Relaxed structures from a DFT study of the aqueous cleavage of the Si-Si bond of Si(OH)F2-SiH3 (a cluster model of silicon) by F⁻; 3 further explicit waters

They can include metastable forms and fragments. Learned potentials proposed many of the starting structures.

The products' complex (3 F, 10 H, 4 O and 2 Si atoms, charge -1, singlet), relaxed in B3LYP-D4 in a continuum of water:
19
pbc="F F F"
O 0.928 -0.769 1.438
Si 1.533 -1.435 0.022
F 0.279 -2.605 -0.004
F 2.63 -2.655 0.126
Si -2.604 0.197 -0.2
F 2.792 -0.308 0.058
O 0.734 1.942 -1.47
O 1.094 -0.87 -1.493
O 0.63 1.983 1.358
H 0.718 1.006 1.458
H -2.399 1.665 -0.169
H -4.058 -0.093 -0.27
H -1.931 -0.378 -1.389
H 0.67 2.055 -0.497
H 0.868 0.976 -1.574
H -2.043 -0.409 1.032
H 0.309 -1.305 -1.858
H 0.11 -1.186 1.747
H -0.26 2.188 1.684

An intermediate (3 F, 10 H, 4 O and 2 Si atoms, charge -1, singlet), relaxed in B3LYP-D4 in a continuum of water:
19
pbc="F F F"
O 1.267 -1.114 -0.942
Si -0.207 -0.713 -1.651
F -0.584 -1.557 -3.017
F -1.018 -1.952 -0.71
Si -1.66 0.951 -0.857
F 0.593 0.474 -2.599
O 0.443 0.791 2.418
O 2.415 0.931 0.504
O -0.707 -1.739 2.085
H 1.211 -1.838 -0.3
H -2.506 1.46 -1.976
H -2.583 0.511 0.224
H -0.892 2.119 -0.341
H -0.2 1.496 2.251
H 1.144 0.916 1.731
H 2.385 1.736 -0.035
H 2.074 0.218 -0.087
H -0.86 -1.848 1.128
H -0.314 -0.841 2.174

The reactants' complex (3 F, 10 H, 4 O and 2 Si atoms, charge -1, singlet), relaxed in B3LYP-D4 in a continuum of water:
19
pbc="F F F"
O -0.265 0.715 0.199
Si -0.799 -0.247 1.363
F 0.013 0.025 2.74
F -0.415 -1.791 1.046
Si -3.095 -0.044 1.718
F 2.053 0.853 -0.507
O 1.775 0.33 -3.061
O -1.004 0.441 -2.578
O 3.132 -0.941 1.109
H 0.743 0.788 -0.093
H -3.511 -0.972 2.798
H -3.397 1.355 2.11
H -3.807 -0.38 0.461
H 2.774 -0.726 1.983
H 2.099 -0.568 -3.225
H 1.953 0.499 -2.098
H 2.743 -0.257 0.507
H -0.066 0.364 -2.862
H -0.927 0.555 -1.611

An intermediate (3 F, 10 H, 4 O and 2 Si atoms, charge -1, singlet), relaxed in B3LYP-D4 in a continuum of water:
19
pbc="F F F"
O 0.821 1.132 -2.025
Si -0.706 1.526 -1.948
F -1.666 0.343 -1.487
F -1.222 1.986 -3.382
Si 0.073 1.187 2.147
F -1.027 2.748 -0.98
O 1.868 -0.371 -0.286
O -1.141 -1.801 1.032
O 0.635 -2.769 -0.798
H 0.219 -2.752 -1.673
H 0.858 2.456 1.836
H 0.389 1.116 3.637
H -1.303 1.832 2.263
H 1.341 -0.093 0.513
H 1.515 -1.271 -0.506
H -1.173 -2.322 1.849
H -0.682 -0.956 1.293
H 1.284 0.518 -1.322
H -0.083 -2.511 -0.165
